Relaxed point defects in AlGaP2 (Pmc21)

Each is one defect in a periodic cell, named by the atoms that it adds and removes. Nearby atoms may have rearranged, and its site needn't be the most stable one. Unless it was free, the lattice is the bulk crystal's, which may come from another functional.

One P vacancy (Al12Ga12P23, charge +3), relaxed in r2SCAN:
47
Lattice="3.8566 -6.6766 6.3476 3.8566 -6.6766 -6.3476 7.7132 6.6766 0" pbc="T T T"
P 5.763 -7.822 -3.982
P 7.751 -4.44 -4.003
P 9.65 -1.154 -3.993
Ga 9.681 -5.587 -3.162
Al 7.713 -2.249 -3.129
Al 11.561 -2.236 -3.123
Ga 6.216 -5.806 -3.009
Al 3.871 -1.724 -3.008
Ga 9.215 0.857 -3.001
P 7.723 -8.836 -0.81
P 5.805 -5.558 -0.759
P 9.644 -5.551 -0.804
P 13.455 -5.589 -0.807
P 3.868 -2.197 -0.757
P 7.72 -2.215 -0.78
P 11.565 -2.212 -0.775
P 5.794 1.115 -0.794
P 9.624 1.105 -0.751
P 7.716 4.454 -0.774
Al 7.71 -11.122 -0.624
Ga 5.766 -7.797 -0.005
Ga 9.68 -7.761 -0.031
Ga 13.498 -7.802 -0.02
Al 3.853 -4.446 -0.034
Al 7.745 -4.43 0.016
Al 11.559 -4.438 -0.023
Ga 1.903 -1.107 0.003
Ga 5.823 -1.085 0.031
Ga 9.643 -1.13 0.039
Al 3.878 2.241 -0.031
Al 7.692 2.241 0.026
P 9.694 -7.784 2.343
P 5.748 -7.807 2.355
P 3.84 -4.472 2.362
P 7.719 -4.449 2.375
P 11.551 -4.427 2.354
P 5.795 -1.114 2.381
P 9.644 -1.136 2.39
P 7.708 2.239 2.384
Ga 5.799 -5.559 3.133
Al 3.88 -2.229 3.14
Ga 9.603 1.077 3.142
Ga 9.626 -5.549 3.195
Al 7.714 -2.226 3.18
Al 11.552 -2.223 3.222
P 5.832 -5.584 5.533
P 7.719 -2.218 5.546

One P vacancy (Al12Ga12P23, charge -3), loosely relaxed in r2SCAN:
47
Lattice="3.8566 -6.6766 6.3476 3.8566 -6.6766 -6.3476 7.7132 6.6766 0" pbc="T T T"
P 5.772 -7.634 -3.989
P 7.8 -4.407 -3.969
P 9.692 -0.898 -3.929
Al 3.808 -3.207 -3.596
Ga 9.669 -5.564 -3.18
Ga 5.574 -5.223 -3.233
Al 7.773 -2.151 -3.229
Al 11.584 -2.122 -3.187
Ga 9.82 1.51 -3.157
P 7.718 -8.819 -0.897
P 3.843 -2.31 -0.941
P 5.783 -5.561 -0.761
P 9.669 -5.559 -0.791
P 7.74 -2.234 -0.821
P 11.579 -2.201 -0.791
P 5.783 1.076 -0.805
P 7.708 4.462 -0.794
P 13.563 -5.471 -0.739
P 9.624 1.115 -0.737
Ga 5.745 -1.184 -0.065
Ga 9.643 -7.794 0.019
Ga 13.533 -7.71 0.042
Al 7.704 -4.472 -0.003
Al 11.579 -4.431 0.031
Ga 1.977 -1.109 -0.025
Ga 9.637 -1.095 0.03
Al 3.878 2.223 0.012
Al 7.708 2.222 0.016
Ga 5.809 -7.762 0.059
Al 3.855 -4.453 0.051
Al 7.744 -10.916 0.23
P 5.812 -1.122 2.332
P 5.867 -7.995 2.416
P 9.528 -8.013 2.374
P 3.878 -4.451 2.418
P 7.687 -4.501 2.382
P 11.461 -4.511 2.394
P 9.632 -1.098 2.413
P 7.728 2.285 2.398
Ga 9.573 -5.728 3.145
Al 3.823 -2.15 3.112
Ga 5.78 -5.692 3.207
Al 7.716 -2.258 3.181
Al 11.551 -2.268 3.156
Ga 9.651 1.154 3.225
P 5.755 -5.51 5.593
P 7.754 -2.203 5.559

One P vacancy (Al12Ga12P23, charge +1), relaxed in r2SCAN:
47
Lattice="3.8566 -6.6766 6.3476 3.8566 -6.6766 -6.3476 7.7132 6.6766 0" pbc="T T T"
P 5.768 -7.788 -3.974
P 3.916 -4.373 -3.971
P 7.681 -4.392 -3.967
P 9.611 -1.054 -3.962
Ga 5.788 -5.57 -3.173
Ga 9.635 -5.527 -3.187
Al 11.542 -2.224 -3.171
Ga 9.669 1.181 -3.162
Al 3.955 -2.123 -3.147
Al 7.666 -2.143 -3.124
P 7.669 -8.909 -0.796
P 5.778 -5.558 -0.801
P 9.643 -5.5 -0.795
P 13.507 -5.548 -0.8
P 3.873 -2.198 -0.786
P 7.689 -2.206 -0.764
P 11.563 -2.221 -0.793
P 5.785 1.091 -0.788
P 9.651 1.131 -0.794
P 7.712 4.45 -0.799
Ga 9.642 -7.776 -0.419
Al 7.73 -11.138 0.008
Ga 5.757 -7.759 0.012
Ga 13.531 -7.751 0.014
Al 7.681 -4.453 0.016
Al 3.861 -4.437 -0.012
Al 11.598 -4.443 0.024
Ga 1.922 -1.1 -0.011
Ga 9.641 -1.09 -0.001
Al 3.846 2.194 -0.003
Al 7.714 2.22 -0.013
Ga 5.774 -1.094 0.077
P 5.812 -7.805 2.38
P 7.753 -4.548 2.385
P 11.523 -4.544 2.389
P 3.848 -4.445 2.366
P 5.795 -1.118 2.429
P 9.653 -1.128 2.38
P 7.712 2.224 2.37
Ga 9.64 -5.863 3.182
Ga 5.767 -5.57 3.16
Al 7.75 -2.28 3.159
Al 11.567 -2.281 3.178
Al 3.838 -2.222 3.156
Ga 9.643 1.1 3.171
P 5.779 -5.562 5.537
P 7.764 -2.242 5.562

One P vacancy (Al12Ga12P23, charge -1), loosely relaxed in r2SCAN:
47
Lattice="3.8566 -6.6766 6.3476 3.8566 -6.6766 -6.3476 7.7132 6.6766 0" pbc="T T T"
P 5.825 -7.789 -3.977
P 7.817 -4.374 -3.997
P 9.692 -0.851 -3.929
Ga 5.639 -5.388 -3.624
Ga 9.663 -5.583 -3.174
Al 3.594 -2.623 -3.227
Al 7.762 -2.123 -3.197
Al 11.549 -2.141 -3.191
Ga 9.784 1.634 -3.197
P 5.751 -5.549 -0.995
P 9.66 -5.593 -0.792
P 3.867 -2.304 -0.844
P 7.739 -2.226 -0.808
P 11.555 -2.223 -0.803
P 5.821 1.075 -0.804
P 9.658 1.152 -0.8
P 7.701 4.451 -0.803
P 7.74 -9.011 -0.683
P 13.611 -5.497 -0.662
Ga 5.786 -7.762 -0.061
Al 7.677 -4.486 -0.08
Ga 9.648 -7.817 0.041
Al 3.889 -4.499 0.021
Al 11.579 -4.448 0.024
Ga 1.965 -1.184 -0.008
Ga 5.78 -1.154 -0.021
Ga 9.642 -1.067 -0.002
Al 3.934 2.229 -0.011
Al 7.738 2.22 0.009
Ga 13.52 -7.744 0.051
Al 7.939 -11.237 0.357
P 5.725 -7.824 2.345
P 7.674 -4.496 2.342
P 9.506 -7.982 2.41
P 3.889 -4.473 2.399
P 11.436 -4.455 2.378
P 5.767 -1.144 2.383
P 9.585 -1.039 2.396
P 7.734 2.264 2.402
Al 11.474 -2.216 3.15
Ga 9.561 -5.689 3.163
Ga 5.784 -5.619 3.2
Al 3.859 -2.264 3.24
Al 7.706 -2.247 3.165
Ga 9.669 1.178 3.263
P 7.746 -2.211 5.549
P 5.869 -5.61 5.563

One P vacancy (Al12Ga12P23, charge +2, atomic moments summing to 0.3 μB), relaxed in r2SCAN:
47
Lattice="3.8566 -6.6766 6.3476 3.8566 -6.6766 -6.3476 7.7132 6.6766 0" pbc="T T T"
P 5.772 -7.804 -3.986
P 7.749 -4.416 -3.994
P 9.667 -1.112 -3.991
Ga 9.668 -5.584 -3.164
Ga 6.066 -5.702 -3.063
Al 7.725 -2.204 -3.146
Al 11.567 -2.231 -3.15
Al 3.862 -2.08 -3.121
Ga 9.42 1.004 -3.077
P 7.72 -8.846 -0.789
P 5.789 -5.552 -0.768
P 9.639 -5.553 -0.801
P 13.465 -5.58 -0.791
P 3.866 -2.221 -0.791
P 7.717 -2.21 -0.789
P 11.564 -2.212 -0.791
P 5.788 1.112 -0.792
P 9.64 1.117 -0.768
P 7.715 4.455 -0.797
Al 7.708 -11.117 -0.373
Ga 5.761 -7.787 0.002
Ga 9.676 -7.763 -0.007
Ga 13.503 -7.803 -0.015
Al 3.852 -4.441 0.005
Al 7.732 -4.43 0.006
Al 11.555 -4.435 -0.015
Ga 1.919 -1.124 -0.011
Ga 5.799 -1.097 0.011
Ga 9.641 -1.115 0.02
Al 3.874 2.244 -0.021
Al 7.7 2.237 0.003
P 5.771 -7.81 2.366
P 9.659 -7.806 2.361
P 3.852 -4.464 2.383
P 7.713 -4.454 2.377
P 11.543 -4.436 2.357
P 5.783 -1.115 2.376
P 9.636 -1.116 2.383
P 7.717 2.232 2.376
Ga 5.802 -5.573 3.164
Ga 9.619 -5.58 3.197
Al 3.871 -2.225 3.165
Al 7.71 -2.224 3.169
Al 11.554 -2.218 3.186
Ga 9.625 1.096 3.162
P 7.717 -2.216 5.539
P 5.816 -5.579 5.56

One P vacancy (Al12Ga12P23, charge -2, atomic moments summing to 0.4 μB), loosely relaxed in r2SCAN:
47
Lattice="3.8566 -6.6766 6.3476 3.8566 -6.6766 -6.3476 7.7132 6.6766 0" pbc="T T T"
P 5.799 -7.678 -3.984
P 7.827 -4.382 -3.982
P 9.699 -0.864 -3.928
Ga 5.611 -5.247 -3.391
Al 3.731 -2.992 -3.404
Ga 9.674 -5.572 -3.177
Al 7.782 -2.132 -3.214
Al 11.576 -2.119 -3.189
Ga 9.781 1.568 -3.176
P 5.773 -5.557 -0.858
P 3.851 -2.328 -0.915
P 7.725 -8.891 -0.811
P 9.663 -5.577 -0.791
P 7.737 -2.231 -0.815
P 11.57 -2.206 -0.795
P 5.796 1.073 -0.805
P 9.635 1.129 -0.765
P 7.709 4.456 -0.799
P 13.57 -5.485 -0.709
Ga 5.753 -1.176 -0.055
Ga 5.797 -7.757 0.014
Ga 9.652 -7.805 0.027
Ga 13.532 -7.727 0.046
Al 3.868 -4.484 0.042
Al 7.692 -4.479 -0.034
Al 11.571 -4.434 0.028
Ga 1.977 -1.146 -0.019
Ga 9.635 -1.083 0.015
Al 3.902 2.225 0.004
Al 7.719 2.22 0.013
Al 7.806 -11.039 0.254
P 5.794 -1.131 2.348
P 9.526 -8.009 2.387
P 5.823 -7.939 2.395
P 3.885 -4.464 2.413
P 7.675 -4.502 2.367
P 11.431 -4.494 2.386
P 9.615 -1.076 2.404
P 7.735 2.283 2.399
Ga 5.781 -5.669 3.207
Ga 9.552 -5.721 3.155
Al 7.712 -2.254 3.172
Al 11.52 -2.252 3.153
Al 3.838 -2.194 3.162
Ga 9.657 1.163 3.236
P 5.795 -5.551 5.593
P 7.754 -2.208 5.554

One P vacancy (Al12Ga12P23, charge -4, atomic moments summing to 0.4 μB), relaxed in r2SCAN:
47
Lattice="3.8566 -6.6766 6.3476 3.8566 -6.6766 -6.3476 7.7132 6.6766 0" pbc="T T T"
P 5.777 -7.736 -3.983
P 7.685 -4.458 -3.96
P 9.668 -1.009 -3.941
Al 3.809 -2.857 -3.49
Ga 5.283 -5.27 -3.423
Ga 10.108 1.482 -3.321
Ga 9.614 -5.549 -3.192
Al 7.749 -2.209 -3.23
Al 11.576 -2.188 -3.204
P 3.858 -2.291 -0.919
P 7.721 -8.899 -0.825
P 5.765 -5.552 -0.834
P 9.654 -5.55 -0.791
P 7.732 -2.225 -0.812
P 11.583 -2.211 -0.797
P 5.785 1.104 -0.798
P 9.652 1.125 -0.797
P 7.722 4.452 -0.803
P 13.58 -5.488 -0.717
Ga 9.628 -7.787 0.022
Ga 5.818 -7.74 0.027
Ga 13.531 -7.739 0.043
Al 3.861 -4.464 0.04
Al 7.672 -4.473 -0.014
Al 11.588 -4.439 0.036
Ga 5.746 -1.155 -0.046
Ga 1.984 -1.115 -0.011
Ga 9.647 -1.068 0.01
Al 3.858 2.222 0.025
Al 7.742 2.207 0.004
Al 7.75 -10.999 0.461
P 5.841 -7.89 2.407
P 9.562 -7.906 2.393
P 7.698 -4.486 2.379
P 11.577 -4.505 2.392
P 3.87 -4.449 2.415
P 5.786 -1.129 2.36
P 9.645 -1.117 2.404
P 7.722 2.226 2.391
Ga 9.643 -5.645 3.14
Al 11.581 -2.275 3.148
Ga 5.773 -5.648 3.226
Al 3.812 -2.193 3.165
Al 7.714 -2.25 3.173
Ga 9.66 1.126 3.244
P 5.74 -5.515 5.609
P 7.738 -2.205 5.554

One Ga vacancy (Al12Ga11P24, charge -3), loosely relaxed in r2SCAN:
47
Lattice="3.8566 -6.6766 6.3476 3.8566 -6.6766 -6.3476 7.7132 6.6766 0" pbc="T T T"
P 5.786 -7.801 -3.964
P 3.852 -4.441 -3.987
P 7.717 -4.442 -3.98
P 9.624 -1.131 -3.976
Ga 5.786 -5.558 -3.183
Al 3.937 -2.184 -3.188
Al 7.628 -2.188 -3.177
Al 11.555 -2.226 -3.173
Ga 9.637 1.107 -3.206
Ga 9.623 -5.562 -3.074
P 7.823 -8.838 -0.766
P 11.448 -8.822 -0.759
P 5.803 -5.561 -0.795
P 13.489 -5.566 -0.78
P 3.855 -2.218 -0.795
P 7.711 -2.226 -0.79
P 11.568 -2.217 -0.796
P 5.779 1.122 -0.775
P 9.644 1.123 -0.804
P 7.724 4.462 -0.799
P 9.647 -5.705 -0.748
Al 7.687 -11.041 -0.052
Ga 5.857 -7.84 -0.043
Ga 13.42 -7.837 -0.044
Al 7.806 -4.484 -0.034
Al 11.483 -4.484 -0.049
Al 3.874 -4.45 -0.007
Ga 1.933 -1.084 0.005
Ga 5.792 -1.104 0.034
Ga 9.635 -1.112 0.002
Al 7.707 2.231 -0.002
Al 3.868 2.327 -0.035
P 9.64 -7.793 2.26
P 5.797 -7.811 2.373
P 3.859 -4.456 2.371
P 7.727 -4.457 2.369
P 11.547 -4.462 2.365
P 5.785 -1.122 2.389
P 9.635 -1.125 2.387
P 7.711 2.215 2.376
Ga 9.632 -5.666 3.184
Ga 5.801 -5.581 3.168
Al 11.579 -2.238 3.166
Ga 9.646 1.104 3.197
Al 3.857 -2.233 3.258
Al 7.712 -2.248 3.261
P 5.785 -5.536 5.556

One Ga vacancy (Al12Ga11P24, charge -2, atomic moments summing to 0.5 μB), loosely relaxed in r2SCAN:
47
Lattice="3.8566 -6.6766 6.3476 3.8566 -6.6766 -6.3476 7.7132 6.6766 0" pbc="T T T"
P 5.774 -7.789 -3.967
P 3.851 -4.422 -3.98
P 7.706 -4.437 -3.978
P 9.633 -1.128 -3.974
Ga 5.773 -5.549 -3.187
Al 3.934 -2.162 -3.194
Al 7.633 -2.176 -3.189
Al 11.553 -2.233 -3.175
Ga 9.646 1.105 -3.196
Ga 9.612 -5.587 -3.141
P 7.795 -8.795 -0.794
P 11.468 -8.795 -0.754
P 9.612 -5.675 -0.788
P 5.762 -5.577 -0.8
P 13.534 -5.551 -0.779
P 11.551 -2.277 -0.796
P 3.856 -2.212 -0.804
P 7.714 -2.24 -0.799
P 5.782 1.121 -0.77
P 9.647 1.102 -0.801
P 7.741 4.451 -0.793
Al 7.741 -11.026 -0.026
Ga 5.819 -7.838 -0.023
Ga 13.459 -7.837 -0.034
Al 7.732 -4.497 -0.004
Al 11.533 -4.541 -0.001
Al 3.855 -4.441 -0.004
Ga 1.94 -1.078 0.004
Ga 5.791 -1.113 0.026
Ga 9.639 -1.131 0.011
Al 7.717 2.214 0.003
Al 3.876 2.333 -0.032
P 9.645 -7.773 2.236
P 5.788 -7.805 2.375
P 7.724 -4.457 2.382
P 11.552 -4.473 2.385
P 3.855 -4.45 2.374
P 5.794 -1.142 2.378
P 9.645 -1.123 2.391
P 7.712 2.207 2.384
Ga 9.628 -5.66 3.2
Ga 5.793 -5.575 3.167
Al 3.846 -2.216 3.219
Al 11.579 -2.24 3.174
Ga 9.65 1.105 3.197
Al 7.729 -2.244 3.266
P 5.801 -5.528 5.55

One Al vacancy (Al11Ga12P24, charge -3), loosely relaxed in r2SCAN:
47
Lattice="3.8566 -6.6766 6.3476 3.8566 -6.6766 -6.3476 7.7132 6.6766 0" pbc="T T T"
P 3.854 -4.469 -4.097
P 5.792 -7.789 -3.971
P 7.694 -4.465 -3.989
P 9.637 -1.111 -3.98
Ga 9.624 -5.562 -3.171
Ga 5.703 -5.535 -3.168
Al 3.852 -2.322 -3.189
Al 7.71 -2.228 -3.205
Al 11.57 -2.219 -3.189
Ga 9.716 1.143 -3.18
P 7.718 -9.053 -0.756
P 5.781 -5.558 -0.78
P 9.641 -5.55 -0.793
P 3.85 -2.225 -0.798
P 7.716 -2.212 -0.807
P 11.588 -2.23 -0.803
P 5.783 1.127 -0.792
P 9.636 1.119 -0.783
P 7.719 4.474 -0.802
P 13.627 -5.479 -0.746
Ga 9.562 -7.822 -0.063
Ga 5.88 -7.818 -0.032
Ga 13.481 -7.688 -0.045
Al 11.64 -4.504 -0.046
Al 3.857 -4.446 0.026
Al 7.707 -4.449 -0.005
Ga 5.769 -1.105 -0.001
Ga 9.665 -1.111 0.006
Ga 1.943 -0.995 -0.03
Al 3.775 2.182 -0.048
Al 7.713 2.25 -0.001
P 5.796 -7.803 2.377
P 9.626 -7.808 2.36
P 3.855 -4.458 2.381
P 7.712 -4.462 2.372
P 11.577 -4.473 2.363
P 5.78 -1.124 2.382
P 9.642 -1.118 2.383
P 7.708 2.217 2.373
Ga 9.65 -5.586 3.168
Al 7.716 -2.235 3.182
Al 11.582 -2.239 3.163
Ga 5.785 -5.592 3.272
Al 3.842 -2.229 3.256
Ga 9.637 1.106 3.276
P 5.644 -5.466 5.601
P 7.714 -2.229 5.551

One Al vacancy (Al11Ga12P24, charge -2, atomic moments summing to 0.5 μB), loosely relaxed in r2SCAN:
47
Lattice="3.8566 -6.6766 6.3476 3.8566 -6.6766 -6.3476 7.7132 6.6766 0" pbc="T T T"
P 3.855 -4.468 -4.131
P 5.782 -7.783 -3.976
P 7.701 -4.465 -3.985
P 9.638 -1.093 -3.97
Ga 9.619 -5.575 -3.171
Ga 5.704 -5.527 -3.183
Al 3.844 -2.33 -3.181
Al 7.717 -2.233 -3.198
Al 11.562 -2.21 -3.186
Ga 9.716 1.164 -3.181
P 7.678 -9.023 -0.794
P 5.788 -5.57 -0.796
P 9.63 -5.613 -0.792
P 13.579 -5.445 -0.78
P 3.859 -2.223 -0.797
P 7.721 -2.234 -0.805
P 11.551 -2.226 -0.8
P 5.795 1.115 -0.793
P 9.635 1.124 -0.791
P 7.736 4.481 -0.798
Ga 9.6 -7.88 -0.007
Ga 5.821 -7.821 -0.004
Ga 13.538 -7.682 -0.012
Al 3.861 -4.455 0.01
Al 7.713 -4.471 0.001
Al 11.593 -4.484 -0.019
Ga 5.786 -1.12 -0.001
Ga 9.641 -1.097 0.016
Ga 1.958 -0.991 -0.027
Al 3.808 2.18 -0.039
Al 7.715 2.249 0.002
P 5.797 -7.804 2.385
P 9.623 -7.822 2.385
P 3.868 -4.472 2.364
P 7.721 -4.463 2.376
P 11.573 -4.463 2.374
P 5.782 -1.133 2.384
P 9.64 -1.108 2.391
P 7.695 2.226 2.377
Ga 9.652 -5.588 3.171
Al 3.831 -2.245 3.197
Al 7.72 -2.234 3.184
Al 11.577 -2.228 3.17
Ga 9.636 1.13 3.229
Ga 5.801 -5.587 3.271
P 5.658 -5.444 5.599
P 7.753 -2.211 5.556

One interstitial P atom (Al12Ga12P25, charge +1), loosely relaxed in r2SCAN:
49
Lattice="3.8566 -6.6766 6.3476 3.8566 -6.6766 -6.3476 7.7132 6.6766 0" pbc="T T T"
P 5.823 -7.76 -4.036
P 3.851 -4.441 -4
P 7.677 -4.449 -3.893
P 9.658 -1.112 -3.929
Al 11.653 -2.261 -3.368
Ga 9.627 1.169 -3.264
Ga 5.739 -5.578 -3.158
Al 3.83 -2.231 -3.17
Ga 9.579 -5.592 -3.113
Al 7.731 -2.212 -3.112
P 12.046 -2.397 -1.075
P 9.673 1.245 -0.896
P 7.823 -8.903 -0.776
P 5.729 -5.609 -0.789
P 9.58 -5.558 -0.754
P 13.456 -5.588 -0.792
P 3.844 -2.213 -0.808
P 5.72 1.118 -0.769
P 7.721 4.413 -0.771
P 11.549 -8.922 -0.657
P 7.534 -2.271 -0.669
Ga 10.364 -0.907 -0.65
Al 7.686 -11.14 -0.019
Ga 5.944 -7.788 0.029
Ga 13.506 -7.812 0.018
Al 3.873 -4.403 0.025
Al 11.493 -4.434 -0.001
Ga 1.93 -1.109 -0.032
Al 7.661 2.16 -0.004
Ga 9.678 -7.764 0.093
Al 7.613 -4.519 0.059
Ga 5.67 -1.06 0.097
Al 3.803 2.209 0.082
P 9.277 -2.304 0.721
P 7.64 2.163 2.341
P 5.729 -7.826 2.382
P 3.8 -4.473 2.392
P 7.617 -4.494 2.431
P 11.507 -4.465 2.364
P 5.731 -1.126 2.443
P 9.63 -7.793 2.456
P 9.469 -1.201 2.605
Ga 5.714 -5.612 3.209
Ga 9.575 -5.573 3.206
Al 11.529 -2.272 3.213
Al 3.813 -2.236 3.205
Ga 9.569 1.13 3.171
Al 7.553 -2.31 3.358
P 5.755 -5.573 5.562

One interstitial P atom (Al12Ga12P25, charge +3), loosely relaxed in r2SCAN:
49
Lattice="3.8566 -6.6766 6.3476 3.8566 -6.6766 -6.3476 7.7132 6.6766 0" pbc="T T T"
P 5.779 -7.798 -3.985
P 3.853 -4.471 -4.01
P 7.707 -4.475 -3.985
P 9.644 -1.118 -3.978
Ga 5.765 -5.572 -3.199
Ga 9.643 -5.568 -3.216
Al 3.842 -2.254 -3.241
Al 7.73 -2.248 -3.224
Al 11.569 -2.23 -3.2
Ga 9.655 1.108 -3.207
P 7.717 -8.911 -0.854
P 9.666 -5.545 -0.853
P 13.5 -5.515 -0.854
P 3.85 -2.218 -0.863
P 7.759 -2.204 -0.855
P 5.77 1.201 -0.881
P 7.655 4.429 -0.869
P 5.795 -5.56 -0.845
P 11.594 -2.211 -0.836
P 9.686 1.119 -0.849
Al 7.713 -4.453 -0.057
Al 7.702 -11.115 -0.015
Ga 5.799 -7.765 -0.044
Ga 9.516 -7.712 -0.01
Al 3.887 -4.458 -0.026
Al 11.573 -4.424 -0.037
Ga 5.809 -1.272 0.021
Ga 9.685 -1.097 -0.036
Al 3.743 2.175 0.035
Al 7.821 2.174 0.045
Ga 13.488 -7.638 0.056
Ga 2.07 -1.022 0.054
P 9.65 -7.862 2.319
P 5.818 -7.783 2.318
P 3.859 -4.46 2.331
P 7.701 -4.468 2.325
P 11.585 -4.471 2.345
P 5.764 -1.108 2.342
P 9.651 -1.09 2.335
P 7.711 2.221 2.366
Ga 9.636 -5.645 2.997
Al 7.703 -2.211 3.049
Al 11.611 -2.201 3.038
Ga 5.773 -5.578 3.109
Al 3.848 -2.249 3.126
Ga 9.656 1.119 3.131
P 9.675 -3.344 4.675
P 5.729 -5.576 5.479
P 7.76 -2.256 5.481

One interstitial P atom (Al12Ga12P25, charge -1), loosely relaxed in r2SCAN:
49
Lattice="3.8566 -6.6766 6.3476 3.8566 -6.6766 -6.3476 7.7132 6.6766 0" pbc="T T T"
P 5.837 -7.808 -3.954
P 3.963 -4.448 -3.964
P 7.735 -4.425 -3.992
P 9.692 -1.095 -3.969
Ga 5.851 -5.588 -3.176
Ga 9.652 -5.501 -3.187
Al 7.755 -2.208 -3.183
Al 3.91 -2.234 -3.142
Al 11.603 -2.202 -3.141
Ga 9.806 1.109 -3.13
P 7.762 -8.909 -0.794
P 5.846 -5.581 -0.82
P 9.661 -5.555 -0.828
P 13.501 -5.53 -0.769
P 3.925 -2.225 -0.766
P 7.767 -2.187 -0.817
P 11.593 -2.221 -0.758
P 5.846 1.101 -0.757
P 9.718 1.145 -0.771
P 7.744 4.46 -0.802
Al 7.74 -11.131 0.013
Ga 5.83 -7.788 0.009
Ga 9.688 -7.769 -0.031
Ga 13.534 -7.766 -0.002
Al 7.754 -4.415 0.027
Ga 1.968 -1.145 0.032
Al 3.897 2.224 -0.024
Al 7.766 2.242 0.01
Al 3.951 -4.457 0.056
Al 11.555 -4.452 0.064
Ga 5.852 -1.116 0.062
Ga 9.677 -1.071 0.052
P 6.651 -4.069 2.118
P 8.905 -4.024 2.107
P 5.804 -7.87 2.389
P 9.679 -7.813 2.356
P 11.778 -4.486 2.428
P 3.774 -4.431 2.426
P 5.838 -1.005 2.414
P 9.677 -0.973 2.426
P 7.699 2.284 2.379
Al 3.948 -2.206 3.177
Al 7.765 -2.191 3.154
Al 11.546 -2.247 3.168
Ga 9.59 1.199 3.213
Ga 5.612 -5.716 3.258
Ga 9.905 -5.682 3.263
P 7.759 -2.233 5.526
P 5.808 -5.596 5.594

One interstitial P atom (Al12Ga12P25, charge -3), relaxed in r2SCAN:
49
Lattice="3.8566 -6.6766 6.3476 3.8566 -6.6766 -6.3476 7.7132 6.6766 0" pbc="T T T"
P 5.831 -7.814 -3.98
P 3.97 -4.472 -3.952
P 7.765 -4.465 -4.03
P 9.71 -1.17 -4.009
Ga 5.875 -5.571 -3.162
Ga 9.685 -5.621 -3.237
Al 11.603 -2.252 -3.193
Al 3.831 -2.228 -3.218
Al 7.718 -2.205 -3.229
Ga 9.9 0.973 -3.068
P 9.653 -5.596 -0.874
P 7.716 -2.215 -0.861
P 5.78 1.134 -0.892
P 7.694 4.43 -0.893
P 7.737 -8.916 -0.82
P 5.866 -5.528 -0.783
P 3.86 -2.233 -0.831
P 11.604 -2.218 -0.831
P 13.421 -5.476 -0.73
P 9.72 1.07 -0.738
Ga 9.693 -7.805 -0.081
Ga 13.514 -7.763 -0.059
Ga 5.8 -1.086 -0.075
Al 3.846 2.205 -0.075
Al 7.733 2.213 -0.085
Al 7.674 -11.141 0.034
Ga 5.796 -7.766 -0.023
Al 3.901 -4.466 0.014
Ga 1.903 -1.168 -0.008
Ga 9.661 -1.168 0.147
Al 7.826 -4.409 0.173
Al 11.445 -4.393 0.215
P 9.6 -3.459 1.577
P 9.623 -7.784 2.305
P 5.885 -1.161 2.305
P 7.672 2.26 2.3
P 5.65 -7.958 2.352
P 3.799 -4.408 2.388
P 7.305 -4.718 2.497
P 11.895 -4.72 2.53
P 9.639 -0.81 2.504
Ga 9.601 -5.465 3.006
Al 7.88 -2.397 2.986
Al 11.366 -2.438 3.003
Ga 5.486 -5.792 3.248
Al 3.947 -2.211 3.15
Ga 9.574 1.324 3.257
P 7.761 -2.26 5.44
P 5.708 -5.618 5.594

One interstitial P atom (Al12Ga12P25, charge +2, atomic moments summing to 0.5 μB), loosely relaxed in r2SCAN:
49
Lattice="3.8566 -6.6766 6.3476 3.8566 -6.6766 -6.3476 7.7132 6.6766 0" pbc="T T T"
P 5.796 -7.795 -4.004
P 3.859 -4.475 -4.02
P 7.717 -4.475 -3.988
P 9.65 -1.115 -3.979
Ga 5.772 -5.578 -3.206
Ga 9.653 -5.583 -3.226
Al 3.843 -2.255 -3.239
Al 7.728 -2.244 -3.229
Al 11.584 -2.229 -3.216
Ga 9.647 1.115 -3.214
P 7.707 -8.899 -0.856
P 9.665 -5.542 -0.86
P 13.507 -5.503 -0.862
P 3.853 -2.232 -0.863
P 7.743 -2.208 -0.859
P 5.778 1.117 -0.868
P 9.671 1.12 -0.852
P 5.794 -5.564 -0.847
P 11.579 -2.209 -0.848
P 7.729 4.472 -0.84
Al 7.713 -4.451 -0.068
Ga 9.665 -1.094 -0.05
Al 7.718 -11.109 -0.03
Ga 5.783 -7.774 -0.041
Ga 9.506 -7.705 -0.002
Ga 13.522 -7.629 0.049
Al 3.877 -4.46 -0.04
Al 11.576 -4.424 -0.043
Ga 5.788 -1.24 -0.001
Ga 2.037 -1.039 0.012
Al 3.771 2.172 0.03
Al 7.795 2.192 0.021
P 9.644 -7.853 2.323
P 5.798 -7.802 2.322
P 3.867 -4.46 2.322
P 7.709 -4.48 2.307
P 11.579 -4.469 2.328
P 5.789 -1.128 2.337
P 9.65 -1.096 2.317
P 7.717 2.218 2.355
Ga 9.643 -5.627 3.027
Ga 5.784 -5.586 3.099
Al 3.861 -2.242 3.118
Al 7.736 -2.241 3.073
Al 11.577 -2.221 3.08
Ga 9.661 1.11 3.116
P 9.612 -3.318 4.874
P 5.755 -5.56 5.474
P 7.712 -2.214 5.509
